Relaxed structures from a DFT study of these cases:
- In on Si's site with added H near the interface of HfO2/SiO2 on Si0.75Ge0.25(001) strained to Si
- In on Si's site near the interface of HfO2/SiO2 on Si0.75Ge0.25(001) strained to Si

They can include metastable forms and reference structures, such as a clean host or a free molecule. Learned potentials proposed many of the starting structures, and made any amorphous part.

A periodic cell (Ge22H5Hf33InO130Si99, charge +2), relaxed in r2SCAN:
290
Lattice="10.8885 0 0 0 10.8885 0 1.0626 -0.3853 38.1647" pbc="T T T"
O 2.839 2.791 0.115
Si 4.045 3.889 0.184
O 8.314 8.154 0.163
Si 9.476 9.292 0.163
Si 4.078 9.413 0.24
Si 1.588 1.773 0.299
Si 2.001 7.072 0.251
Si 7.506 1.821 0.441
Si 9.153 3.595 0.446
Si 7.208 6.993 0.37
Ge 2.832 0.076 1.527
Si 0.251 8.163 1.473
Si 8.517 0.077 1.614
Si 5.684 2.802 1.575
Si 3.069 5.529 1.623
Ge 5.591 8.205 1.617
Ge 8.311 5.399 1.723
Ge 0.06 2.779 1.761
Si 4.303 1.406 2.892
Si 9.817 6.813 2.917
Si 1.517 9.542 2.941
Ge 7.023 9.639 2.935
Ge 1.559 4.235 2.964
Si 6.908 4.108 3.106
Si 4.331 6.83 3.084
Si 9.759 1.314 3.157
Ge 2.939 2.756 4.343
Ge 8.41 8.181 4.333
Si 5.616 0.076 4.352
Si 8.332 2.733 4.41
Si 0.193 5.527 4.42
Si 2.905 8.223 4.35
Si 0.257 -0.027 4.452
Si 5.647 5.49 4.491
Si 6.979 1.383 5.739
Si 9.718 4.115 5.741
Si 1.562 6.873 5.73
Si 4.281 9.584 5.721
Si 1.591 1.385 5.77
Si 4.259 4.128 5.764
Si 7.043 6.843 5.785
Si 9.745 9.537 5.756
Ge 8.358 0.017 7.148
Si 2.963 0.056 7.149
Ge 5.61 2.735 7.143
Si 11.08 2.746 7.111
Si 5.661 8.236 7.104
Ge 2.898 5.5 7.157
Si 8.41 5.492 7.155
Ge 11.067 8.166 7.179
Si 9.76 1.386 8.506
Si 1.49 4.121 8.497
Ge 7.01 4.133 8.516
Si 4.314 6.896 8.476
Si 7.004 9.525 8.536
Ge 1.574 9.587 8.535
Si 4.292 1.375 8.565
Si 9.716 6.811 8.594
Si 2.87 2.782 9.825
Si 5.682 0.006 9.917
Si 11.047 0.015 9.939
Si 5.657 5.573 9.86
Ge 8.379 2.714 9.95
Si 11.084 5.457 9.96
Ge 2.96 8.193 9.974
Si 8.36 8.194 9.957
Si 4.136 4.313 11.087
Si 1.565 1.398 11.171
Si 7.095 1.238 11.298
Si 9.708 4.117 11.305
Si 1.547 6.822 11.341
Si 6.993 6.841 11.311
Si 4.381 9.561 11.308
Si 9.733 9.513 11.371
H 5.078 3.364 11.758
Ge 2.952 0.081 12.574
Ge 11.054 2.656 12.595
Si 2.968 5.54 12.708
Ge 8.369 5.504 12.742
Si 8.369 -0.056 12.795
Ge 5.685 8.192 12.793
Si 11.1 8.164 12.752
In 5.975 2.437 13.239
Ge 1.605 4.055 13.89
Si 1.64 9.58 13.928
Si 9.745 1.315 14.09
Si 9.762 6.833 14.155
Si 4.245 6.868 14.195
Si 4.151 1.142 14.321
Si 7.182 4.274 14.398
Ge 7.04 9.539 14.371
Si 2.559 2.474 15.345
Si 11.031 5.224 15.312
Si 0.497 0.155 15.366
Si 3.216 8.663 15.414
Si 8.848 3.011 15.459
Si 5.864 5.836 15.569
Si 5.025 10.259 15.553
Si 8.27 7.886 15.701
O 1.389 1.444 15.829
O 10.056 4.031 15.919
O 6.972 6.952 15.998
H 0.948 5.88 16.363
O 3.002 3.339 16.627
O 8.263 2.189 16.733
O 11.172 10.175 16.732
O 5.084 5.452 16.931
O 2.415 8.542 16.857
H 5.314 10.632 16.965
O 8.944 8.121 17.165
Si 1.265 9.321 17.739
O 6.488 3.572 17.986
O 10.033 5.915 18.139
Si 7.861 2.733 18.22
Si 2.58 3.388 18.2
O 1.068 3.996 18.311
Si 5.323 4.65 18.32
Si 9.784 7.493 18.426
O 11.215 8.242 18.478
O 9.215 3.497 18.715
O 2.683 1.892 18.763
O 3.843 4.203 18.833
O 2.001 10.263 18.814
Si 10.495 4.519 18.866
O 7.395 1.531 19.158
O 5.979 5.56 19.473
Si 2.072 0.739 19.707
O 8.967 7.706 19.823
O 0.56 1.237 20.041
O 6.649 10.07 20.143
Si 7.512 0.542 20.43
O 10.708 4.816 20.419
O 9.113 0.265 20.567
O 2.93 0.545 21.047
Si 6.388 5.185 21.004
Si 10.375 1.023 21.211
O 7.825 4.516 21.259
Si 9.178 7.987 21.419
Hf 5.984 8.805 21.493
O 5.275 4.151 21.602
O 6.384 6.664 21.685
O 10.363 8.948 21.725
O 7.073 1.198 21.825
O 3.239 5.744 21.823
O 10.03 2.418 22.039
Hf 9.702 4.459 22.028
O 4.135 8.217 22.029
O 7.846 8.583 22.238
O 2.847 3.123 22.322
O 9.307 6.583 22.273
O 1.537 7.688 22.304
Si 3.876 4.353 22.357
O 11.013 0.269 22.496
Si 3 7.174 22.527
O 5.364 10.281 22.746
Hf 3.147 1.021 22.967
O 11.285 4.81 23.316
Hf 0.68 9.221 23.282
Hf 7.567 6.643 23.522
O 2.567 9.942 23.452
Hf 6.568 0.84 23.714
O 4.897 1.957 23.755
O 1.577 1.801 23.89
O 3.825 4.589 24.012
O 6.459 5.005 23.979
Hf 10.422 1.526 24.12
O 8.85 4.858 24.119
O 8.399 1.981 24.163
O 3.333 7.199 24.203
O 5.862 7.616 24.206
Hf 1.834 3.816 24.34
Hf 4.419 9.187 24.296
O 11.453 7.817 24.817
Hf 10.42 6.026 24.903
O 10.621 10.59 24.892
O 8.725 7.453 24.963
Hf 5.023 5.914 25.143
O 6.204 10.137 25.058
O 3.7 0.33 25.211
Hf 7.49 3.599 25.174
O 10.987 3.063 25.416
O 1.368 5.468 25.635
O 6.574 1.661 25.715
Hf 4.531 2.195 25.887
O 2.703 2.998 26.061
O 5.574 4.004 26.089
Hf 2.142 7.308 26.168
O 3.7 8.764 26.193
O 6.689 6.259 26.478
O 3.747 6.015 26.669
O 8.586 9.76 26.687
O 9.776 5.98 26.775
Hf 6.802 -0.261 26.923
Hf 10.504 10.41 26.945
O 1.437 0.766 27.008
Hf 8.281 7.579 26.952
O 1.262 9.108 27.025
O 7.982 3.745 27.067
Hf 3.001 10.467 27.059
O 9.907 1.443 27.187
Hf 0.92 2.705 27.312
O 4.674 0.877 27.512
O 6.483 8.793 27.715
Hf 6.492 4.904 28.047
O 1.924 6.889 28.229
O 9.956 7.931 28.184
O 7.25 1.116 28.356
O 10.373 3.897 28.365
Hf 8.858 2.481 28.53
O 2.223 3.776 28.479
O 4.885 3.649 28.604
Hf 3.36 5.459 28.644
O 8.005 6.157 28.71
Hf 9.937 5.84 28.904
O 5.205 6.37 29.007
O 2.751 9.704 29.017
O 10.601 10.322 29.031
Hf 0.818 8.5 29.127
Hf 5.579 1.866 29.351
O 0.906 1.851 29.508
Hf 5.752 8.307 29.541
O 7.277 3.453 29.558
O 5.387 10.456 29.807
O 3.715 1.488 30.061
O 11.049 6.926 30.278
O 9.255 1.867 30.434
Hf 2.341 2.951 30.351
O 2.888 5.101 30.538
O 7.37 8.189 30.523
Hf 10.88 0.477 30.735
Hf 3.585 10.341 30.664
O 9.514 4.651 30.895
O 4.384 8.447 31.046
O 0.911 9.35 31.039
O 5.838 2.48 31.392
Hf 7.909 3.225 31.537
O 1.931 0.844 31.762
O 1.038 3.676 31.806
Si 10.559 4.491 32.104
Si 7.691 8.396 32.089
O 3.484 3.366 32.227
O 7.058 4.913 32.226
Hf 11.142 7.851 32.27
O 9.864 0.076 32.434
O 2.371 7.199 32.417
O 9.15 7.839 32.377
O 7.435 9.944 32.463
Hf 2.492 5.172 32.594
Si 4.814 2.585 32.656
O 7.792 1.702 32.805
O 11.211 5.799 32.781
O 6.479 7.58 32.907
O 3.203 9.825 32.86
Si 8.389 0.234 33.064
Si 2.736 0.462 33.14
O 4.245 1.113 33.069
O 4.704 5.928 33.095
Hf 4.039 7.939 33.093
O 9.743 3.572 33.212
Si 6.352 5.927 33.227
O 5.427 3.314 33.99
O 11.201 8.703 34.078
O 1.912 0.769 34.466
O 2.408 5.169 34.574
O 8.245 0.045 34.697
O 7.166 5.828 34.65
Si 9.96 3.424 34.857
O 3.402 7.594 34.976
O 11.485 2.878 35.223
O 8.779 2.497 35.434
O 9.622 4.898 35.425
O 9.25 7.46 35.409
O 3.472 2.539 35.505
Si 5.097 2.792 35.502
Si 10.754 8.122 35.493
Si 1.938 1.962 35.561
Si 8.476 6.049 35.583
Si 2.422 6.432 35.569
Si 7.787 1.229 35.683
O 6.176 1.566 35.679
O 11.813 6.972 35.913
O 10.797 9.214 36.748
O 5.428 3.799 36.761
O 1.838 1.28 37.044
O 2.844 5.853 37.052
O 7.863 5.981 37.103
O 8.104 0.753 37.201
H 5.793 9.603 37.204
H 10.749 3.684 37.324
O 4.029 7.922 37.967

A periodic cell (Ge22H5Hf33InO130Si99), relaxed in r2SCAN:
290
Lattice="10.8885 0 0 0 10.8885 0 1.0626 -0.3853 38.1647" pbc="T T T"
O 2.852 2.764 0.068
O 8.326 8.131 0.118
Si 4.059 3.861 0.204
Si 9.489 9.27 0.184
Si 1.606 1.746 0.314
Si 2.014 7.056 0.276
Si 4.088 9.384 0.258
Si 7.221 6.976 0.389
Si 7.517 1.8 0.465
Si 9.159 3.57 0.464
Ge 2.845 0.051 1.524
Si 0.262 8.138 1.481
Si 8.53 0.052 1.615
Si 5.691 2.77 1.582
Si 3.086 5.506 1.62
Ge 5.604 8.179 1.616
Ge 0.078 2.753 1.75
Ge 8.323 5.383 1.72
Si 4.318 1.368 2.912
Si 9.834 6.785 2.939
Ge 7.04 9.613 2.943
Ge 1.576 4.207 2.969
Si 1.533 9.52 2.952
Si 6.92 4.088 3.108
Si 4.346 6.806 3.092
Si 9.778 1.292 3.156
Ge 2.951 2.729 4.326
Ge 8.426 8.16 4.32
Si 5.632 0.029 4.358
Si 8.349 2.713 4.4
Si 0.235 5.505 4.418
Si 2.924 8.2 4.361
Si 5.659 5.468 4.492
Si 0.273 10.841 4.453
Si 6.997 1.356 5.729
Si 9.748 4.094 5.73
Si 1.615 1.363 5.77
Si 4.255 4.106 5.757
Si 7.054 6.837 5.778
Si 1.59 6.854 5.755
Si 4.3 9.54 5.757
Si 9.761 9.511 5.756
Ge 8.372 -0.011 7.128
Si 0.223 2.731 7.1
Ge 5.606 2.705 7.104
Si 8.442 5.499 7.111
Si 2.987 0.041 7.157
Ge 2.94 5.481 7.192
Ge 0.199 8.145 7.183
Si 5.665 8.159 7.157
Ge 7.058 4.094 8.412
Si 9.814 1.333 8.474
Si 1.501 4.112 8.509
Ge 1.621 9.54 8.544
Si 7.002 9.522 8.528
Si 4.291 1.385 8.577
Si 4.397 6.761 8.588
Si 9.714 6.81 8.598
Si 5.694 0.017 9.898
Si 11.081 -0.01 9.944
Ge 8.425 2.685 9.877
Si 2.888 2.806 9.853
Si 8.359 8.219 9.944
Si 11.083 5.462 9.954
Ge 3.023 8.14 10.007
Si 5.909 5.216 10.232
H 6.859 4.272 11.025
Si 1.554 1.421 11.167
Si 7.037 1.348 11.262
Si 4.112 4.188 11.283
Si 9.658 4.151 11.282
Si 1.501 6.867 11.345
Si 4.367 9.614 11.316
Si 7.012 6.936 11.362
Si 9.681 9.577 11.369
Ge 2.954 0.142 12.58
Ge 11.025 2.694 12.558
Si 2.903 5.576 12.703
Si 11.062 8.235 12.747
Si 8.295 0.041 12.787
Ge 8.377 5.574 12.766
Ge 5.661 8.254 12.8
In 5.612 2.787 12.862
Ge 1.563 4.071 13.9
Si 1.636 9.623 13.91
Si 9.728 1.355 14.071
Si 4.222 6.892 14.181
Si 9.778 6.883 14.177
Si 4.221 1.229 14.28
Si 7.083 4.261 14.289
Ge 7.018 9.596 14.38
Si 0.489 0.193 15.337
Si 2.568 2.474 15.303
Si 10.988 5.234 15.306
Si 8.763 3.043 15.39
Si 3.215 8.706 15.388
Si 5.87 5.85 15.52
Si 5.006 10.321 15.537
Si 8.25 7.921 15.679
O 1.393 1.462 15.84
O 9.93 4.096 15.905
O 6.963 6.971 15.992
H 0.906 5.832 16.392
O 3.006 3.339 16.608
O 8.2 2.232 16.698
O 11.147 10.215 16.719
O 2.404 8.58 16.845
O 5.103 5.461 16.908
H 5.26 10.681 16.962
O 8.903 8.146 17.174
Si 1.244 9.351 17.701
O 6.456 3.572 18.06
Si 7.844 2.744 18.19
Si 2.571 3.408 18.16
O 10.012 5.938 18.167
O 1.049 3.999 18.296
Si 5.299 4.678 18.297
Si 9.766 7.525 18.404
O 11.196 8.277 18.466
O 9.198 3.503 18.711
O 2.681 1.928 18.777
O 3.813 4.246 18.817
Si 10.479 4.525 18.836
O 1.971 10.284 18.809
O 7.428 1.521 19.138
O 5.941 5.593 19.472
Si 2.058 0.76 19.682
O 8.964 7.732 19.828
O 11.438 1.264 20.043
O 6.652 10.077 20.146
Si 7.515 0.554 20.416
O 10.7 4.795 20.406
O 9.109 0.26 20.603
O 2.909 0.558 21.037
Si 6.37 5.193 20.982
Si 10.377 1.032 21.213
O 7.811 4.534 21.261
Si 9.171 7.992 21.417
Hf 5.983 8.801 21.471
O 5.266 4.155 21.6
O 6.366 6.663 21.692
O 7.057 1.215 21.81
O 3.231 5.753 21.825
O 10.341 8.957 21.764
Hf 9.696 4.464 22.002
O 10.023 2.419 22.055
O 4.135 8.225 22.054
O 7.83 8.577 22.24
O 2.833 3.134 22.323
O 9.304 6.585 22.274
O 1.533 7.698 22.309
Si 3.868 4.359 22.35
O 11.034 0.281 22.495
Si 2.995 7.18 22.532
O 5.373 10.274 22.736
Hf 3.133 1.025 22.944
O 11.275 4.81 23.314
Hf 0.679 9.232 23.289
Hf 7.559 6.633 23.511
O 2.57 9.95 23.453
Hf 6.563 0.843 23.695
O 4.886 1.951 23.744
O 1.578 1.806 23.897
O 3.821 4.591 24.009
O 6.451 4.997 23.982
Hf 10.421 1.534 24.114
O 8.842 4.859 24.124
O 8.395 1.977 24.164
O 3.325 7.198 24.208
O 5.858 7.606 24.22
Hf 1.829 3.82 24.334
Hf 4.423 9.185 24.286
O 11.448 7.823 24.822
Hf 10.413 6.029 24.894
O 10.619 10.595 24.891
O 8.715 7.451 24.959
O 6.208 10.137 25.048
Hf 5.019 5.91 25.146
O 3.704 0.325 25.22
Hf 7.487 3.598 25.172
O 10.984 3.063 25.418
O 1.362 5.472 25.63
O 6.566 1.661 25.705
Hf 4.526 2.188 25.878
O 2.702 3.002 26.059
O 5.57 3.999 26.094
Hf 2.14 7.308 26.168
O 3.7 8.762 26.19
O 6.687 6.256 26.483
O 3.742 6.012 26.669
O 8.588 9.76 26.685
O 9.775 5.984 26.77
Hf 6.803 -0.257 26.913
Hf 8.281 7.576 26.948
Hf 10.507 10.409 26.944
O 1.441 0.764 27.005
O 1.264 9.108 27.027
O 7.981 3.743 27.065
Hf 3.006 10.463 27.062
O 9.91 1.441 27.189
Hf 0.924 2.703 27.312
O 4.678 0.878 27.511
O 6.479 8.801 27.71
Hf 6.495 4.901 28.05
O 1.929 6.892 28.23
O 9.956 7.932 28.183
O 7.253 1.118 28.347
O 10.376 3.899 28.358
Hf 8.863 2.481 28.531
O 2.225 3.779 28.475
O 4.888 3.654 28.615
Hf 3.363 5.46 28.649
O 8.007 6.156 28.709
Hf 9.94 5.84 28.906
O 5.209 6.374 29.004
O 2.756 9.706 29.023
O 10.605 10.322 29.029
Hf 0.818 8.498 29.132
Hf 5.584 1.866 29.355
O 0.912 1.852 29.502
Hf 5.753 8.312 29.541
O 7.284 3.453 29.558
O 5.397 10.465 29.812
O 3.716 1.489 30.051
O 11.055 6.921 30.27
O 9.264 1.866 30.428
Hf 2.346 2.952 30.351
O 2.892 5.097 30.537
O 7.371 8.186 30.517
Hf 10.887 0.475 30.737
Hf 3.594 10.345 30.672
O 9.523 4.65 30.888
O 4.389 8.45 31.04
O 0.905 9.345 31.04
O 5.839 2.485 31.389
Hf 7.915 3.225 31.545
O 1.935 0.838 31.754
O 1.042 3.669 31.803
Si 10.563 4.485 32.104
Si 7.697 8.387 32.086
O 3.488 3.361 32.223
O 7.061 4.913 32.219
Hf 11.15 7.849 32.288
O 9.867 0.076 32.428
O 2.378 7.193 32.411
O 9.157 7.827 32.358
O 7.446 9.936 32.455
Hf 2.498 5.165 32.607
Si 4.819 2.581 32.661
O 7.791 1.689 32.783
O 11.219 5.793 32.775
O 6.485 7.574 32.903
O 3.2 9.818 32.852
O 4.25 1.098 33.036
Si 8.393 0.227 33.067
Si 2.737 0.456 33.139
O 4.711 5.924 33.089
Hf 4.041 7.932 33.106
O 9.741 3.565 33.202
Si 6.36 5.921 33.234
O 5.433 3.302 33.991
O 11.192 8.704 34.079
O 1.914 0.761 34.458
O 2.425 5.167 34.571
O 7.174 5.822 34.647
O 8.248 0.039 34.69
Si 9.966 3.413 34.861
O 3.402 7.585 34.965
O 11.495 2.866 35.198
O 8.777 2.484 35.405
O 9.627 4.893 35.404
O 9.251 7.451 35.386
O 3.477 2.528 35.471
Si 5.105 2.781 35.516
Si 10.751 8.118 35.507
Si 1.945 1.947 35.572
Si 8.48 6.042 35.599
Si 2.427 6.421 35.587
Si 7.793 1.216 35.697
O 6.181 1.546 35.657
O 11.809 6.952 35.875
O 5.444 3.78 36.763
O 10.815 9.198 36.753
O 1.855 1.258 37.037
O 2.842 5.847 37.055
O 7.872 5.966 37.104
O 8.12 0.748 37.199
H 5.803 9.573 37.218
H 10.726 3.63 37.317
O 4.038 7.899 37.949

A periodic cell (Ge22H5Hf33InO130Si99, charge -1, net moment 1 μB), relaxed in r2SCAN:
290
Lattice="10.8885 0 0 0 10.8885 0 1.0626 -0.3853 38.1647" pbc="T T T"
O 2.84 2.759 0.048
O 8.308 8.126 0.1
Si 4.042 3.859 0.216
Si 9.47 9.265 0.196
Si 1.593 1.743 0.323
Si 1.995 7.053 0.291
Si 4.068 9.378 0.27
Si 7.202 6.975 0.398
Si 7.501 1.794 0.478
Si 9.142 3.561 0.475
Ge 2.826 0.047 1.529
Si 0.24 8.134 1.488
Si 8.509 0.044 1.627
Si 5.675 2.769 1.586
Si 3.063 5.499 1.631
Ge 5.584 8.174 1.625
Ge 8.301 5.379 1.72
Ge 0.066 2.747 1.758
Si 4.299 1.372 2.916
Si 9.808 6.779 2.945
Ge 1.555 4.204 2.992
Si 1.515 9.514 2.96
Ge 7.019 9.607 2.962
Si 6.906 4.081 3.117
Si 4.329 6.798 3.103
Si 9.763 1.282 3.165
Ge 2.941 2.727 4.337
Ge 8.402 8.144 4.329
Si 5.613 0.043 4.357
Si 8.337 2.707 4.408
Si 0.201 5.505 4.426
Si 2.904 8.192 4.363
Si 5.639 5.455 4.502
Si 0.253 10.83 4.461
Si 6.978 1.362 5.744
Si 4.281 9.553 5.744
Si 1.6 1.359 5.774
Si 4.244 4.097 5.786
Si 9.723 4.091 5.755
Si 1.563 6.845 5.76
Si 7.035 6.815 5.796
Si 9.741 9.49 5.763
Ge 8.356 -0.024 7.113
Si 0.22 2.731 7.105
Ge 5.607 2.708 7.136
Si 5.65 8.189 7.12
Si 2.963 0.037 7.154
Ge 2.888 5.469 7.178
Si 8.406 5.472 7.152
Ge 11.065 8.13 7.187
Si 9.782 1.344 8.451
Ge 6.994 4.127 8.516
Si 4.316 6.842 8.521
Si 6.994 9.509 8.528
Ge 1.573 9.562 8.546
Si 4.283 1.365 8.578
Si 1.484 4.098 8.553
Si 9.71 6.774 8.617
Ge 8.379 2.642 9.826
Si 5.679 -0.013 9.9
Si 11.054 0.009 9.917
Si 2.926 2.807 9.867
Si 5.632 5.498 9.913
Si 8.358 8.191 9.938
Si 11.007 5.389 10.014
Ge 2.943 8.156 9.971
Si 1.59 1.392 11.148
Si 7.064 1.275 11.27
Si 4.251 4.186 11.257
Si 1.502 6.799 11.343
Si 6.978 6.851 11.287
Si 4.362 9.556 11.296
Si 9.539 3.967 11.429
Si 9.712 9.534 11.361
H 8.401 3.196 12.308
Ge 2.982 0.107 12.55
Ge 11.099 2.633 12.573
Si 2.965 5.548 12.662
Si 11.1 8.204 12.725
Si 8.349 -0.013 12.753
In 5.707 2.78 12.825
Ge 8.337 5.604 12.782
Ge 5.677 8.196 12.761
Ge 1.609 4.069 13.882
Si 1.643 9.621 13.902
Si 9.742 1.333 14.071
Si 4.241 1.245 14.222
Si 4.228 6.885 14.177
Si 9.772 6.902 14.162
Si 7.083 4.275 14.33
Ge 7.035 9.566 14.33
Si 0.501 0.191 15.33
Si 2.596 2.466 15.282
Si 10.993 5.228 15.256
Si 8.78 3.042 15.369
Si 3.233 8.715 15.361
Si 5.867 5.866 15.53
Si 5.029 10.328 15.471
Si 8.247 7.926 15.671
O 1.432 1.446 15.835
O 9.966 4.08 15.894
O 6.961 6.983 16.026
H 0.897 5.852 16.342
O 3.043 3.315 16.605
O 8.226 2.232 16.694
O 11.176 10.219 16.729
O 2.446 8.592 16.843
O 5.096 5.481 16.927
H 5.3 10.686 16.895
O 8.917 8.152 17.171
Si 1.274 9.347 17.689
Si 2.591 3.396 18.146
O 6.471 3.577 18.062
Si 7.861 2.749 18.173
O 10.029 5.938 18.165
O 1.069 3.992 18.289
Si 5.306 4.677 18.292
Si 9.789 7.528 18.385
O 11.224 8.268 18.458
O 9.211 3.505 18.717
O 2.691 1.921 18.783
O 3.827 4.23 18.825
Si 10.498 4.521 18.816
O 1.986 10.267 18.828
O 7.447 1.53 19.138
O 5.945 5.585 19.481
Si 2.067 0.751 19.677
O 8.992 7.733 19.823
O 0.559 1.258 20.045
O 6.661 10.086 20.149
Si 7.523 0.566 20.412
O 10.717 4.787 20.395
O 9.114 0.262 20.62
O 2.914 0.561 21.043
Si 6.374 5.187 20.985
Si 10.389 1.032 21.213
O 7.818 4.539 21.28
Si 9.185 7.99 21.408
Hf 5.994 8.798 21.458
O 5.274 4.149 21.612
O 6.364 6.658 21.697
O 7.058 1.226 21.808
O 3.241 5.755 21.83
O 10.344 8.961 21.779
Hf 9.714 4.468 21.985
O 10.035 2.419 22.06
O 4.146 8.229 22.066
O 7.837 8.567 22.229
O 2.833 3.14 22.331
O 9.32 6.585 22.275
O 1.542 7.7 22.314
Si 3.874 4.36 22.354
O 11.05 0.285 22.498
Si 3.003 7.182 22.536
O 5.394 10.267 22.734
Hf 3.132 1.028 22.942
O 11.282 4.812 23.316
Hf 0.687 9.236 23.293
Hf 7.567 6.626 23.502
O 2.581 9.952 23.458
Hf 6.568 0.846 23.688
O 4.889 1.948 23.742
O 1.584 1.809 23.905
O 3.827 4.592 24.014
O 6.457 4.995 23.988
Hf 10.427 1.538 24.112
O 8.848 4.86 24.128
O 8.4 1.976 24.166
O 3.332 7.197 24.212
O 5.868 7.602 24.226
Hf 1.834 3.823 24.337
Hf 4.435 9.183 24.282
O 11.453 7.826 24.825
Hf 10.417 6.032 24.892
O 10.623 10.599 24.893
O 8.716 7.45 24.957
O 6.213 10.14 25.049
Hf 5.027 5.911 25.15
O 3.709 0.329 25.226
Hf 7.495 3.599 25.173
O 10.988 3.065 25.421
O 1.365 5.475 25.633
O 6.57 1.663 25.704
Hf 4.53 2.189 25.876
O 2.707 3.004 26.064
O 5.577 4 26.099
Hf 2.146 7.31 26.17
O 3.705 8.764 26.19
O 6.689 6.26 26.49
O 3.746 6.013 26.671
O 8.592 9.761 26.685
O 9.779 5.988 26.77
Hf 6.808 -0.252 26.912
Hf 8.285 7.576 26.946
Hf 10.512 10.411 26.946
O 1.445 0.765 27.007
O 1.27 9.111 27.029
O 7.986 3.746 27.067
Hf 3.012 10.465 27.063
O 9.913 1.442 27.193
Hf 0.928 2.704 27.315
O 4.683 0.882 27.513
O 6.479 8.809 27.712
Hf 6.498 4.903 28.053
O 1.936 6.897 28.232
O 9.96 7.936 28.183
O 7.256 1.122 28.349
O 10.38 3.902 28.358
Hf 8.867 2.484 28.535
O 2.227 3.783 28.477
O 4.891 3.661 28.62
Hf 3.367 5.461 28.653
O 8.012 6.159 28.71
Hf 9.944 5.842 28.908
O 5.212 6.378 29.007
O 2.76 9.711 29.027
O 10.608 10.324 29.03
Hf 0.821 8.5 29.136
Hf 5.586 1.869 29.36
O 0.912 1.855 29.501
Hf 5.75 8.318 29.543
O 7.287 3.455 29.56
O 5.401 10.476 29.819
O 3.715 1.495 30.048
O 11.059 6.921 30.269
O 9.268 1.87 30.429
Hf 2.345 2.957 30.354
O 2.892 5.099 30.537
O 7.367 8.188 30.516
Hf 10.888 0.477 30.74
Hf 3.597 10.352 30.678
O 9.524 4.655 30.886
O 4.388 8.457 31.041
O 0.901 9.347 31.043
O 5.835 2.492 31.39
Hf 7.915 3.23 31.551
O 1.933 0.84 31.752
O 1.038 3.672 31.803
Si 10.559 4.488 32.106
Si 7.695 8.386 32.086
O 3.484 3.363 32.224
O 7.055 4.917 32.214
O 9.155 7.824 32.349
Hf 11.149 7.853 32.298
O 9.864 0.078 32.427
O 2.375 7.196 32.41
O 7.446 9.935 32.453
Hf 2.495 5.167 32.614
Si 4.816 2.585 32.665
O 7.786 1.686 32.772
O 11.217 5.796 32.775
O 6.482 7.575 32.901
O 3.194 9.82 32.852
O 4.247 1.096 33.025
Si 8.39 0.228 33.069
Si 2.732 0.459 33.142
O 4.706 5.927 33.086
Hf 4.035 7.934 33.115
O 9.732 3.569 33.198
Si 6.356 5.922 33.235
O 5.428 3.304 33.993
O 11.177 8.711 34.081
O 1.905 0.763 34.455
O 2.425 5.172 34.571
O 7.168 5.82 34.645
O 8.239 0.042 34.689
Si 9.957 3.415 34.865
O 3.396 7.585 34.964
O 11.488 2.867 35.186
O 8.763 2.485 35.392
O 9.618 4.896 35.399
O 9.24 7.451 35.375
O 3.468 2.528 35.455
Si 5.096 2.782 35.524
Si 10.737 8.122 35.514
O 6.172 1.545 35.65
Si 1.937 1.947 35.577
Si 8.47 6.043 35.607
Si 2.419 6.422 35.597
Si 7.784 1.217 35.704
O 11.797 6.951 35.856
O 5.432 3.782 36.765
O 10.804 9.195 36.757
O 1.844 1.258 37.034
O 2.825 5.848 37.06
O 7.856 5.967 37.103
O 8.115 0.749 37.199
H 5.783 9.562 37.224
H 10.7 3.605 37.316
O 4.019 7.892 37.948
